Relaxed point defects in RuMg5Cs6Br18 (P-31m)

Each is one defect in a periodic cell, named by the atoms that it adds and removes. Nearby atoms may have rearranged, and its site needn't be the most stable one. Unless it was free, the lattice is the bulk crystal's, which may come from another functional.

Br in place of one Mg atom (Br37Cs12Mg9Ru2, charge +3, atomic moments summing to 3.6 μB), relaxed in r2SCAN+rVV10:
60
Lattice="0 0 12.7747 13.0393 0 0 6.5196 11.2923 0" pbc="T T T"
Br 12.012 1.884 1.041
Br 5.51 9.485 1.267
Cs 14.92 11.246 1.422
Br 1.987 0.075 1.486
Br 5.396 1.95 1.575
Br 8.657 3.71 1.581
Cs 2.264 3.915 1.59
Br 5.499 5.631 1.588
Br 12.001 5.634 1.575
Cs 8.76 7.378 1.618
Br 15.159 7.557 1.565
Br 11.892 9.314 1.555
Br 11.299 0.941 3.242
Mg 6.532 3.748 3.178
Mg 13.038 7.524 3.161
Br 14.155 9.368 4.744
Cs 4.495 0.011 4.754
Br 7.633 1.936 4.781
Br 4.386 3.711 4.765
Br 7.524 5.64 4.772
Br 14.069 5.664 4.757
Cs 4.267 7.362 4.751
Br 10.918 7.612 4.767
Cs 10.755 4.032 4.918
Br 7.484 9.513 5.013
Br 14.047 1.756 5.186
Br 17.418 11.138 5.446
Mg 6.51 3.747 6.366
Mg 13.072 7.551 6.353
Ru 6.633 11.211 6.501
Br 12.047 5.656 7.945
Cs 8.816 7.336 7.927
Br 8.731 11.191 7.88
Br 5.407 1.943 7.98
Br 8.649 3.703 7.967
Cs 2.281 3.92 7.969
Br 5.498 5.626 7.958
Br 15.195 7.585 7.951
Br 11.952 9.341 7.964
Br 5.65 9.407 8.027
Cs 8.448 0.01 8.133
Br 12.161 1.673 8.071
Mg 13.065 7.514 9.546
Mg 6.51 3.777 9.563
Mg 6.752 11.164 9.63
Cs 10.754 3.953 11.024
Br 14.068 5.634 11.144
Br 10.924 7.558 11.126
Cs 4.564 -0.001 11.219
Br 1.149 1.72 11.248
Br 7.642 1.955 11.161
Br 4.4 3.722 11.165
Br 7.546 5.642 11.151
Cs 4.273 7.355 11.177
Br 14.156 9.325 11.156
Br 17.662 11.186 11.174
Br 7.741 9.451 11.375
Mg 13.027 7.486 12.742
Mg 6.531 3.78 12.761
Ru 6.624 11.226 12.761

Br in place of one Mg atom (Br37Cs12Mg9Ru2, charge -1), loosely relaxed in r2SCAN+rVV10:
60
Lattice="0 0 12.7747 13.0393 0 0 6.5196 11.2923 0" pbc="T T T"
Ru 13.029 0.028 0.001
Br 12.637 8.844 1.211
Cs 15.255 3.937 1.392
Br 1.853 0.414 1.531
Br 11.84 1.712 1.527
Br 5.476 1.908 1.54
Cs 8.831 7.111 1.462
Br 5.634 9.465 1.528
Br 10.463 10.078 1.484
Cs 15.267 11.158 1.466
Br 8.659 3.574 1.56
Br 5.564 5.555 1.552
Br 12.032 5.338 1.789
Br 15.451 7.423 1.751
Mg 6.55 3.689 3.149
Mg 13.224 7.193 3.11
Mg 19.413 11.277 3.291
Br 4.437 3.7 4.743
Br 7.617 5.557 4.727
Br 11.009 7.506 4.671
Br 14.112 9.275 4.714
Br 7.611 1.869 4.757
Br 7.579 9.5 4.843
Br 14.025 1.77 4.877
Cs 10.894 3.73 4.873
Br 14.198 5.554 4.892
Cs 4.382 7.485 4.868
Br 17.432 11.222 4.943
Cs 10.908 11.251 4.955
Mg 6.56 3.736 6.334
Mg 13.085 7.484 6.377
Ru 6.515 11.258 6.397
Br 2.083 0.017 7.888
Br 11.99 1.747 7.917
Br 5.481 1.92 7.932
Br 8.673 3.731 7.932
Br 5.504 5.574 7.935
Cs 8.764 7.512 7.934
Br 15.197 7.513 7.938
Br 12.001 9.339 7.883
Br 5.549 9.448 7.94
Cs 15.239 11.228 7.91
Cs 15.202 3.772 8.016
Br 11.994 5.678 7.951
Mg 6.568 3.749 9.532
Mg 6.543 11.28 9.57
Mg 13.07 7.523 9.792
Br 14.256 9.498 10.926
Cs 11.008 11.227 10.907
Br 10.804 7.57 11.011
Br 7.674 1.946 11.108
Br 4.449 3.682 11.117
Br 7.562 5.6 11.13
Br 14.184 5.61 11.082
Br 14.023 1.819 11.234
Cs 10.967 3.917 11.24
Cs 17.289 7.502 11.215
Br 7.631 9.578 11.307
Br 17.52 11.251 11.251
Mg 6.56 3.708 12.717

Br in place of one Mg atom (Br37Cs12Mg9Ru2, charge -3), loosely relaxed in r2SCAN+rVV10:
60
Lattice="0 0 12.7747 13.0393 0 0 6.5196 11.2923 0" pbc="T T T"
Br 12.173 7.656 0.005
Br 2.039 0.023 1.494
Br 11.953 1.747 1.505
Cs 15.122 3.913 1.509
Cs 8.938 7.537 1.461
Br 5.493 9.478 1.513
Cs 15.158 11.142 1.484
Br 5.336 2.063 1.556
Br 8.593 3.685 1.557
Br 5.521 5.666 1.603
Br 15.337 7.529 1.781
Br 11.892 5.167 2.153
Br 11.896 9.995 2.255
Mg 12.888 7.578 2.571
Mg 13.034 0.023 3.136
Mg 6.516 3.755 3.147
Br 7.626 5.561 4.712
Br 11.059 7.522 4.739
Br 1.067 1.784 4.845
Br 7.604 1.921 4.752
Br 4.453 3.749 4.795
Br 14.254 5.617 4.845
Cs 17.346 7.532 4.803
Br 7.563 9.531 4.776
Br 11.02 0.015 4.856
Br 14.273 9.379 4.862
Cs 10.953 3.754 5.074
Cs 10.885 11.284 5.158
Mg 6.578 3.739 6.37
Mg 13.236 7.495 6.363
Ru 6.564 11.289 6.376
Cs 8.688 7.546 7.43
Br 12.055 1.756 7.928
Cs 15.219 3.815 7.9
Br 5.537 5.587 7.941
Br 12.099 5.655 7.903
Br 15.35 7.496 7.928
Br 12.111 9.344 7.925
Br 5.536 9.498 7.891
Cs 15.256 11.206 7.859
Br 5.507 1.93 7.994
Br 8.671 3.753 8
Br 8.599 11.272 7.953
Mg 6.532 3.76 9.588
Mg 6.529 11.274 9.621
Mg 12.843 7.543 10.093
Br 10.23 7.487 10.291
Br 14.314 9.567 10.833
Br 14.23 5.502 10.897
Br 4.381 3.683 11.119
Br 10.962 0.047 11.233
Br 7.606 1.965 11.176
Br 7.452 5.607 11.193
Cs 17.217 7.527 11.222
Br 1.042 1.769 11.267
Br 7.497 9.489 11.276
Cs 10.968 4.075 11.407
Cs 10.99 10.95 11.44
Mg 6.468 3.779 12.75
Ru 19.53 11.284 12.768

Br in place of one Mg atom (Br37Cs12Mg9Ru2, charge +2, atomic moments summing to 0.9 μB), loosely relaxed in r2SCAN+rVV10:
60
Lattice="0 0 12.7747 13.0393 0 0 6.5196 11.2923 0" pbc="T T T"
Br 12.009 1.907 1.026
Br 5.501 9.503 1.283
Cs 14.951 11.234 1.415
Br 1.975 0.074 1.494
Br 11.902 9.317 1.549
Br 5.411 1.938 1.572
Br 8.658 3.712 1.579
Cs 2.232 3.855 1.632
Br 5.493 5.617 1.587
Br 11.993 5.637 1.573
Br 15.156 7.541 1.56
Cs 8.725 7.43 1.665
Mg 6.537 3.741 3.181
Mg 13.037 7.523 3.161
Br 11.239 0.937 3.263
Br 14.137 9.374 4.73
Cs 4.374 0.01 4.786
Br 7.619 1.927 4.779
Br 4.396 3.727 4.761
Br 7.549 5.62 4.771
Br 14.088 5.681 4.754
Cs 4.319 7.428 4.756
Br 10.926 7.59 4.766
Cs 10.809 3.975 4.96
Br 7.491 9.514 4.986
Br 1.028 1.761 5.174
Br 17.429 11.121 5.441
Mg 13.082 7.556 6.348
Mg 6.513 3.744 6.364
Ru 6.616 11.214 6.514
Cs 2.255 3.841 7.938
Br 12.045 5.666 7.944
Cs 8.788 7.412 7.886
Br 15.202 7.571 7.948
Br 8.735 11.21 7.925
Br 5.433 1.937 7.983
Br 8.652 3.717 7.968
Br 5.492 5.614 7.956
Br 11.981 9.344 7.963
Cs 8.513 0.009 8.119
Br 12.124 1.69 8.072
Br 5.623 9.405 8.06
Mg 13.073 7.512 9.54
Mg 6.515 3.778 9.559
Mg 6.749 11.184 9.6
Cs 10.788 3.914 11
Br 14.079 5.637 11.144
Br 10.929 7.545 11.122
Br 7.643 1.95 11.162
Br 4.407 3.724 11.168
Br 7.563 5.632 11.154
Cs 4.304 7.392 11.165
Br 14.156 9.324 11.157
Br 17.662 11.195 11.179
Cs 11.039 11.29 11.187
Br 1.157 1.719 11.251
Br 7.712 9.454 11.374
Mg 13.025 7.479 12.74
Mg 6.537 3.777 12.763
Ru 6.615 11.245 12.762

Br in place of one Mg atom (Br37Cs12Mg9Ru2, charge -2, atomic moments summing to 0.8 μB), relaxed in r2SCAN+rVV10:
60
Lattice="0 0 12.7747 13.0393 0 0 6.5196 11.2923 0" pbc="T T T"
Br 12.706 8.608 0.931
Cs 9.053 7.158 1.344
Br 1.746 0.562 1.428
Cs 2.314 3.979 1.386
Br 11.666 1.66 1.468
Br 5.632 9.491 1.485
Cs 15.147 11.005 1.485
Br 5.494 1.939 1.563
Br 8.7 3.588 1.585
Br 5.69 5.587 1.554
Br 12.117 5.203 1.813
Br 15.715 7.358 1.92
Br 10.457 10.074 2.131
Mg 13.299 7.229 2.933
Mg 12.942 0.038 3.209
Mg 6.589 3.717 3.157
Br 14.081 9.293 4.65
Br 4.46 3.743 4.749
Br 11.027 7.405 4.658
Br 7.612 1.89 4.785
Cs 10.917 3.746 4.844
Br 7.636 5.562 4.762
Br 14.222 5.576 4.849
Br 7.574 9.553 4.833
Br 14.007 1.799 4.887
Cs 4.41 7.517 4.936
Br 17.457 11.234 4.881
Cs 4.37 0.037 5.175
Mg 13.071 7.464 6.302
Mg 6.554 3.744 6.363
Ru 19.536 11.276 6.389
Cs 8.771 7.533 7.823
Cs 15.212 11.214 7.832
Br 2.036 0.028 7.928
Br 11.938 1.76 7.892
Br 12.017 5.646 7.922
Br 15.186 7.492 7.889
Br 11.995 9.305 7.875
Br 5.521 9.453 7.917
Br 5.485 1.927 7.999
Br 8.665 3.744 7.956
Cs 15.175 3.786 8.018
Br 5.495 5.578 7.964
Mg 12.998 0 9.559
Mg 6.558 3.745 9.564
Mg 13.056 7.524 9.741
Br 10.719 7.512 10.837
Br 14.263 9.535 10.777
Br 7.668 1.944 11.133
Br 7.557 5.601 11.119
Br 14.175 5.627 11.053
Br 13.915 1.876 11.168
Br 4.445 3.682 11.153
Cs 10.941 3.914 11.246
Br 17.418 11.219 11.161
Cs 17.258 7.51 11.283
Br 7.599 9.609 11.265
Cs 11.018 11.077 11.424
Ru 12.926 0.068 12.71
Mg 6.597 3.716 12.742

Br in place of one Ru atom (Br37Cs12Mg10Ru, charge -1), relaxed in r2SCAN+rVV10:
60
Lattice="0 0 12.7747 13.0393 0 0 6.5196 11.2923 0" pbc="T T T"
Mg 13.019 7.496 0.08
Br 5.441 1.945 1.492
Cs 8.574 7.706 1.519
Br 8.631 3.775 1.552
Br 5.443 5.578 1.56
Cs 15.343 11.282 1.595
Br 11.904 5.722 1.678
Br 15.127 7.464 1.672
Br 12.008 9.376 1.663
Br 18.42 9.394 1.709
Br 2.198 0.04 1.758
Br 11.853 1.99 1.894
Cs 15.088 3.695 1.897
Mg 13.006 0.001 3.059
Mg 6.508 3.734 3.122
Mg 13.01 7.521 3.255
Br 7.544 1.884 4.72
Br 4.392 3.736 4.742
Br 7.589 5.553 4.719
Cs 4.367 7.537 4.7
Cs 10.776 11.266 4.796
Cs 10.872 3.696 4.868
Br 14.07 5.677 4.863
Br 10.907 7.517 4.858
Br 14.083 9.336 4.859
Br 7.54 9.486 4.884
Br 17.466 11.262 4.922
Br 1.016 1.762 4.984
Mg 6.521 3.73 6.318
Ru 6.484 11.233 6.423
Mg 13.021 7.511 6.459
Br 18.399 9.328 7.75
Br 8.663 3.704 7.907
Cs 15.192 3.736 7.87
Br 5.501 5.578 7.889
Cs 8.668 7.518 7.869
Br 8.571 11.284 7.945
Cs 15.207 11.254 7.919
Br 11.973 1.714 7.97
Br 5.438 1.925 7.952
Br 11.96 5.656 8.049
Br 15.138 7.481 8.055
Br 11.963 9.331 8.063
Mg 6.408 10.933 9.428
Mg 6.583 3.757 9.489
Mg 13.033 7.485 9.652
Br 7.603 9.194 10.88
Br 17.215 11.172 11.019
Br 7.49 1.892 11.116
Br 4.501 4.051 11.077
Br 7.638 5.557 11.11
Br 10.913 7.451 11.243
Br 14.083 9.325 11.246
Br 2.185 2.379 11.321
Cs 10.766 3.772 11.256
Br 14.068 5.684 11.255
Cs 10.862 11.003 11.302
Cs 17.438 7.639 11.366
Br 13.132 1.217 11.51
Mg 6.561 3.77 12.736

Br in place of one Ru atom (Br37Cs12Mg10Ru, charge -3), loosely relaxed in r2SCAN+rVV10:
60
Lattice="0 0 12.7747 13.0393 0 0 6.5196 11.2923 0" pbc="T T T"
Cs 1.98 3.409 1.312
Cs 8.572 7.734 1.427
Cs 15.417 11.28 1.477
Br 5.542 1.918 1.578
Br 8.622 3.864 1.598
Br 5.416 5.566 1.59
Br 11.938 5.751 1.578
Br 15.158 7.47 1.606
Br 12.081 9.39 1.583
Br 18.384 9.263 1.886
Br 11.677 2.12 2.159
Br 9.122 11.167 2.276
Mg 0.05 0.024 2.877
Mg 6.525 3.767 3.16
Mg 13.034 7.537 3.161
Br 4.415 3.751 4.741
Br 14.069 5.702 4.744
Br 7.57 1.928 4.777
Br 7.573 5.581 4.78
Br 10.913 7.526 4.766
Br 14.071 9.354 4.791
Br 14.028 1.756 4.916
Cs 17.408 7.588 4.869
Br 7.502 9.415 4.931
Br 17.414 11.226 4.918
Cs 10.869 3.712 5.055
Cs 10.832 11.28 5.146
Mg 6.515 3.75 6.382
Mg 13.013 7.516 6.383
Ru 19.495 11.226 6.397
Cs 15.23 3.803 7.535
Cs 8.641 7.554 7.805
Br 11.917 1.734 7.871
Br 18.449 9.42 7.855
Br 8.531 11.212 7.904
Cs 15.271 11.268 7.858
Br 5.447 1.942 8.009
Br 8.623 3.744 7.989
Br 5.467 5.582 7.98
Br 11.989 5.687 8.003
Br 15.131 7.525 7.973
Br 11.957 9.336 8.002
Mg 6.533 3.755 9.605
Mg 13.029 7.534 9.605
Mg 0.073 0.099 10.034
Br 14.365 2.432 10.369
Br 7.646 9.072 10.731
Br 17.141 11.217 10.817
Br 7.517 1.895 11.179
Br 4.454 3.864 11.192
Br 7.69 5.515 11.166
Br 14.176 5.808 11.2
Br 10.933 7.457 11.182
Br 13.994 9.424 11.158
Cs 17.471 7.685 11.253
Cs 3.909 0.034 11.442
Cs 11.081 3.454 11.413
Br 0.43 0.443 12.707
Mg 6.543 3.773 12.768
Mg 13.052 7.558 12.768

Br in place of one Ru atom (Br37Cs12Mg10Ru, charge -2, atomic moments summing to 0.8 μB), relaxed in r2SCAN+rVV10:
60
Lattice="0 0 12.7747 13.0393 0 0 6.5196 11.2923 0" pbc="T T T"
Mg 12.987 7.45 0.093
Cs 8.858 0.022 1.422
Br 5.45 1.988 1.445
Br 8.65 3.77 1.516
Cs 8.574 7.702 1.498
Cs 15.079 3.601 1.623
Br 5.503 5.634 1.561
Br 11.9 5.694 1.701
Br 15.12 7.45 1.684
Br 11.993 9.345 1.7
Br 18.423 9.431 1.766
Br 2.244 0.009 1.893
Br 11.829 2.008 2.057
Mg 6.525 3.748 3.078
Mg 13.022 0.015 3.155
Mg 13.005 7.492 3.263
Br 7.54 1.887 4.671
Br 4.398 3.762 4.679
Br 7.627 5.552 4.683
Cs 4.384 7.562 4.731
Br 14.077 9.323 4.849
Cs 10.896 3.697 4.942
Br 14.085 5.672 4.857
Br 10.909 7.502 4.879
Br 7.54 9.474 4.94
Cs 10.766 11.273 4.886
Br 1.051 1.784 5.022
Br 17.462 11.261 4.957
Mg 6.518 3.747 6.275
Mg 13.033 7.5 6.465
Ru 6.494 11.25 6.457
Br 5.551 5.635 7.805
Br 18.441 9.37 7.794
Cs 15.152 11.275 7.785
Br 5.429 1.985 7.916
Br 8.67 3.705 7.862
Cs 2.187 3.754 7.857
Cs 8.66 7.553 7.916
Br 12.002 1.739 8.002
Br 11.971 5.647 8.043
Br 8.516 11.248 8.026
Br 15.132 7.501 8.075
Br 11.951 9.317 8.07
Mg 6.61 3.832 9.471
Mg 13.021 7.459 9.672
Mg 19.317 11.013 9.671
Br 16.899 11.058 10.74
Br 7.537 9.113 10.922
Br 2.377 2.358 11.032
Br 4.644 4.334 11.036
Br 7.414 1.9 11.073
Cs 10.851 3.583 11.139
Br 7.855 5.525 11.076
Br 10.897 7.358 11.245
Br 14.075 5.659 11.268
Br 13.96 9.291 11.289
Cs 10.731 10.909 11.391
Cs 17.369 7.739 11.46
Br 13.106 1.106 11.8
Mg 6.592 3.83 12.679

Cs in place of one Br atom (Br35Cs13Mg10Ru2, charge +2), relaxed in r2SCAN+rVV10:
60
Lattice="0 0 12.7747 13.0393 0 0 6.5196 11.2923 0" pbc="T T T"
Ru 6.517 11.287 0.001
Br 12.023 1.798 1.531
Br 18.475 9.505 1.505
Br 8.592 11.19 1.526
Cs 8.757 0.306 1.573
Br 5.482 1.925 1.589
Cs 2.201 3.438 1.607
Br 8.634 3.881 1.588
Br 5.398 5.592 1.597
Br 12.083 5.726 1.584
Cs 8.562 7.543 1.569
Cs 15.681 7.553 1.57
Br 12.077 9.312 1.587
Mg 0.007 0.009 3.218
Mg 6.525 3.751 3.21
Mg 12.581 7.517 3.361
Br 14.116 5.766 4.601
Br 14.123 9.273 4.595
Br 7.585 1.895 4.774
Br 4.403 3.785 4.784
Br 7.594 5.579 4.782
Cs 4.315 0.048 4.893
Br 14.076 1.814 4.863
Cs 10.865 3.693 4.897
Br 7.569 9.511 4.864
Br 17.491 11.257 4.864
Br 10.767 7.529 5.002
Cs 4.537 7.54 5.129
Ru 0.016 0.013 6.381
Mg 6.552 3.729 6.378
Mg 13.124 7.525 6.4
Br 12.037 1.804 7.913
Br 5.512 9.534 7.923
Br 8.604 11.29 7.907
Cs 8.762 0.054 7.961
Br 5.491 1.909 7.978
Cs 2.212 3.696 7.955
Br 8.667 3.769 7.98
Br 5.486 5.565 7.972
Br 12.126 5.669 7.975
Cs 8.657 7.546 7.964
Br 15.24 7.526 7.968
Br 12.131 9.384 7.971
Mg 13.126 7.526 9.542
Mg 0.029 0.035 9.593
Mg 6.544 3.734 9.575
Cs 4.534 7.56 10.817
Br 10.765 7.532 10.941
Cs 4.315 0.051 11.091
Cs 10.87 3.695 11.086
Br 7.581 1.903 11.175
Br 4.397 3.796 11.17
Br 7.587 5.585 11.171
Br 1.042 1.796 11.284
Br 14.112 5.771 11.342
Br 14.12 9.278 11.346
Br 7.572 9.517 11.255
Br 17.491 11.286 11.256
Mg 12.578 7.521 12.583
Mg 6.518 3.757 12.745

Cs in place of one Br atom (Br35Cs13Mg10Ru2, charge -2), relaxed in r2SCAN+rVV10:
60
Lattice="0 0 12.7747 13.0393 0 0 6.5196 11.2923 0" pbc="T T T"
Mg 13.014 7.461 0.002
Ru 12.96 0.004 0.524
Cs 8.862 0.004 1.102
Br 5.429 1.985 1.564
Br 11.813 1.962 1.646
Br 8.545 3.796 1.623
Cs 15.037 3.855 1.611
Br 5.355 5.619 1.57
Br 11.874 5.678 1.584
Cs 8.518 7.439 1.606
Br 15.068 7.499 1.638
Br 11.955 9.312 1.58
Br 18.336 9.335 1.643
Cs 9.132 11.29 1.822
Mg 6.431 3.85 3.216
Mg 12.953 7.443 3.231
Mg 12.454 0.004 3.452
Br 16.558 11.29 4.299
Br 1.434 1.881 4.571
Br 7.95 9.402 4.575
Br 7.346 2.019 4.808
Cs 10.936 3.489 4.811
Br 4.372 3.993 4.838
Br 14.111 5.634 4.78
Br 7.595 5.651 4.768
Cs 17.465 7.803 4.813
Br 13.872 9.265 4.826
Br 10.893 7.296 4.852
Cs 10.781 11.284 5.412
Ru 6.899 11.291 5.887
Mg 6.525 3.888 6.392
Mg 13.044 7.395 6.407
Br 12.332 1.717 7.549
Br 5.811 9.574 7.56
Cs 15.441 11.289 7.602
Cs 2.236 3.618 7.875
Cs 8.751 7.667 7.881
Br 5.557 2.022 8.043
Br 8.7 3.839 7.966
Br 12.052 5.58 8.038
Br 5.534 5.706 8.019
Br 15.22 7.445 7.979
Br 12.076 9.263 8.055
Br 2.432 0 8.549
Mg 0.077 0.003 9.554
Mg 6.589 3.881 9.578
Mg 13.11 7.409 9.592
Br 10.759 0.009 10.566
Br 4.422 3.832 11.135
Cs 4.552 0.002 11.157
Br 7.594 2.029 11.16
Cs 10.954 3.587 11.203
Br 14.138 5.627 11.216
Br 7.616 5.671 11.199
Br 10.943 7.468 11.153
Cs 17.477 7.716 11.193
Br 14.113 9.27 11.168
Br 14.024 1.726 11.629
Br 7.506 9.577 11.631
Mg 6.489 3.838 12.762

Cs in place of one Br atom (Br35Cs13Mg10Ru2, charge +1, atomic moments summing to 0.9 μB), relaxed in r2SCAN+rVV10:
60
Lattice="0 0 12.7747 13.0393 0 0 6.5196 11.2923 0" pbc="T T T"
Ru 6.533 11.285 0.036
Cs 8.815 0.267 1.548
Br 11.999 1.842 1.542
Cs 2.171 3.35 1.459
Br 5.511 1.883 1.577
Br 8.632 3.871 1.592
Br 5.381 5.523 1.576
Br 12.021 5.739 1.585
Cs 15.592 7.36 1.6
Cs 8.439 7.579 1.553
Br 12.04 9.318 1.602
Br 8.639 11.157 1.561
Br 18.269 9.3 1.796
Mg 19.519 11.254 3.112
Mg 6.519 3.727 3.201
Mg 12.535 7.518 3.37
Br 14.076 5.751 4.604
Br 14.099 9.265 4.593
Br 14.063 1.788 4.814
Br 7.585 1.891 4.776
Br 4.401 3.786 4.781
Br 7.59 5.576 4.763
Cs 4.277 0.059 4.861
Cs 10.882 3.663 4.86
Br 7.577 9.519 4.86
Br 17.492 11.286 4.892
Br 10.753 7.518 5.041
Cs 4.553 7.599 5.129
Ru 0.027 0.017 6.377
Mg 6.556 3.743 6.37
Mg 13.137 7.525 6.411
Br 12.041 1.804 7.891
Cs 2.23 3.68 7.93
Br 8.624 11.271 7.885
Cs 8.81 0.062 8.016
Br 5.516 1.923 7.976
Br 8.687 3.797 7.963
Br 5.503 5.578 7.969
Br 12.157 5.668 7.99
Br 15.266 7.534 7.98
Cs 8.635 7.583 7.988
Br 12.152 9.401 7.971
Br 5.538 9.566 7.959
Mg 6.576 3.753 9.568
Mg 13.142 7.547 9.551
Mg 0.076 0.103 9.692
Br 10.772 7.527 10.921
Cs 4.58 7.626 10.887
Br 14.209 2.044 11.005
Cs 4.245 0.083 11.111
Cs 10.932 3.647 11.109
Br 7.595 1.901 11.16
Br 4.444 3.826 11.153
Br 7.63 5.578 11.175
Br 7.61 9.513 11.255
Br 17.485 11.287 11.253
Br 14.117 5.814 11.373
Br 14.087 9.311 11.361
Mg 12.552 7.545 12.593
Mg 6.541 3.736 12.739

Cs in place of one Br atom (Br35Cs13Mg10Ru2, charge -1, atomic moments summing to 0.9 μB), relaxed in r2SCAN+rVV10:
60
Lattice="0 0 12.7747 13.0393 0 0 6.5196 11.2923 0" pbc="T T T"
Ru 12.908 0.001 0.463
Cs 8.757 0.001 1.434
Cs 9.271 11.29 1.547
Br 5.501 1.965 1.585
Br 11.728 1.955 1.569
Br 8.579 3.812 1.595
Cs 15.023 3.843 1.602
Br 5.341 5.574 1.597
Br 11.862 5.718 1.608
Cs 8.505 7.448 1.599
Br 15.1 7.477 1.607
Br 12.023 9.327 1.6
Br 18.249 9.339 1.569
Mg 12.714 0 3.156
Mg 6.494 3.814 3.208
Mg 13.015 7.477 3.22
Br 1.219 1.785 4.547
Br 7.739 9.507 4.545
Br 10.625 0.001 4.657
Br 7.524 1.972 4.78
Cs 10.941 3.617 4.802
Br 4.404 3.814 4.815
Br 7.592 5.642 4.783
Br 14.114 5.65 4.794
Br 10.924 7.475 4.826
Cs 17.462 7.676 4.802
Br 14.047 9.318 4.791
Cs 10.862 11.29 5.256
Ru 0.116 -0.001 6.06
Mg 6.56 3.826 6.385
Mg 13.08 7.466 6.396
Br 12.237 1.776 7.731
Br 5.715 9.516 7.732
Cs 8.865 0.001 7.756
Cs 2.204 3.675 7.93
Cs 8.724 7.617 7.93
Br 5.559 1.97 7.991
Br 8.684 3.814 7.981
Br 5.491 5.64 7.982
Br 12.01 5.654 7.994
Br 15.203 7.479 7.993
Br 12.08 9.323 8.001
Br 2.308 0.001 8.337
Mg 0.04 0 9.644
Mg 6.561 3.839 9.581
Mg 13.081 7.455 9.593
Br 10.753 -0.001 10.734
Cs 4.552 0.002 10.976
Br 4.396 3.786 11.147
Br 7.594 2.001 11.183
Cs 10.917 3.604 11.171
Br 14.099 5.629 11.193
Br 7.58 5.664 11.181
Br 10.916 7.51 11.159
Cs 17.437 7.688 11.172
Br 14.111 9.294 11.194
Br 1.001 1.718 11.617
Br 7.52 9.575 11.619
Mg 6.494 3.825 12.753
Mg 13.014 7.468 12.765

Mg in place of one Br atom (Br35Cs12Mg11Ru2, charge +1), loosely relaxed in r2SCAN+rVV10:
60
Lattice="0 0 12.7747 13.0393 0 0 6.5196 11.2923 0" pbc="T T T"
Ru 6.866 11.288 0.407
Mg 2.781 0.002 1.256
Br 4.888 1.781 1.496
Br 8.366 3.577 1.549
Br 14.884 7.716 1.548
Br 11.415 9.504 1.496
Cs 15.36 11.289 1.524
Br 12.064 1.849 1.621
Cs 14.996 3.99 1.617
Br 5.266 5.499 1.554
Br 11.78 5.791 1.553
Cs 8.478 7.302 1.618
Br 5.539 9.442 1.627
Mg 0.082 0 3.193
Mg 6.369 3.757 3.202
Mg 12.882 7.541 3.198
Br 7.505 1.909 4.696
Br 7.562 5.581 4.712
Br 14.079 5.714 4.711
Br 14.024 9.384 4.694
Cs 10.905 3.683 4.849
Br 4.348 3.782 4.803
Br 10.865 7.512 4.803
Cs 17.423 7.61 4.849
Br 1.157 1.76 4.876
Br 7.674 9.532 4.874
Br 17.597 11.29 4.951
Cs 4.386 0.001 5.073
Mg 6.552 3.779 6.343
Mg 13.07 7.514 6.341
Ru 0.128 0 6.446
Br 5.523 1.948 7.926
Br 8.686 3.746 7.938
Cs 2.215 3.786 7.931
Br 5.525 5.633 7.928
Br 12.043 5.661 7.927
Cs 8.736 7.508 7.932
Br 15.205 7.545 7.937
Br 12.043 9.346 7.925
Br 2.162 0 8.009
Cs 8.857 0 8.012
Br 12.183 1.779 8.02
Br 5.663 9.513 8.019
Mg 6.557 3.799 9.524
Mg 13.075 7.494 9.523
Mg 0.164 0 9.769
Cs 4.494 -0.001 10.761
Br 4.364 3.804 11.033
Br 10.882 7.491 11.032
Cs 17.431 7.614 11.149
Br 7.53 1.928 11.163
Cs 10.913 3.678 11.151
Br 7.566 5.597 11.175
Br 14.083 5.696 11.174
Br 14.05 9.364 11.163
Br 11.154 0.004 11.346
Br 7.809 9.546 11.547
Br 1.286 1.745 11.551
Mg 6.359 3.76 12.668
Mg 12.874 7.535 12.67

Mg in place of one Br atom (Br35Cs12Mg11Ru2, charge +3), loosely relaxed in r2SCAN+rVV10:
60
Lattice="0 0 12.7747 13.0393 0 0 6.5196 11.2923 0" pbc="T T T"
Ru 12.978 -0.001 0.029
Mg 16.848 7.826 1.316
Br 11.914 9.289 1.461
Br 11.932 1.771 1.569
Br 5.359 2.035 1.576
Cs 15.072 3.545 1.635
Br 8.428 3.977 1.572
Br 12.021 5.621 1.595
Br 4.938 5.733 1.623
Cs 8.646 7.58 1.635
Br 5.519 9.503 1.633
Br 8.519 11.269 1.569
Cs 8.643 0.384 1.724
Mg 12.712 7.563 3.21
Mg 6.461 3.697 3.27
Mg 13.094 0.184 3.355
Br 14.159 5.821 4.538
Br 14.158 9.322 4.49
Br 7.509 5.598 4.729
Br 7.56 1.894 4.785
Cs 10.819 3.73 4.815
Br 4.362 3.76 4.79
Br 10.813 7.587 4.824
Cs 4.286 0.037 4.894
Br 10.969 0.02 4.883
Br 7.556 9.564 4.882
Br 14.082 1.921 4.961
Cs 4.439 7.554 5.18
Mg 13.098 7.564 6.258
Ru 13.044 0.06 6.411
Mg 6.514 3.721 6.372
Br 11.971 5.591 7.719
Cs 8.744 0.061 7.864
Br 5.466 5.545 7.924
Cs 8.661 7.557 7.881
Br 12.103 9.354 7.943
Br 18.53 9.552 7.892
Br 2.053 0.006 7.955
Br 11.998 1.813 7.952
Br 5.453 1.893 7.966
Cs 2.178 3.708 7.962
Br 8.631 3.768 7.955
Br 15.122 7.529 7.986
Mg 12.876 7.272 9.324
Mg 6.521 3.705 9.534
Mg 13.012 0.025 9.61
Cs 4.576 7.497 10.602
Cs 10.787 3.645 11.043
Br 10.902 7.704 10.964
Cs 4.179 0.123 11.099
Br 7.528 1.795 11.148
Br 4.37 3.82 11.142
Br 13.957 5.71 11.084
Br 7.563 5.548 11.171
Br 13.969 1.806 11.333
Br 7.523 9.515 11.301
Br 17.438 11.217 11.284
Mg 6.496 3.644 12.64
Mg 12.684 7.325 12.674
Br 15.013 8.624 12.766
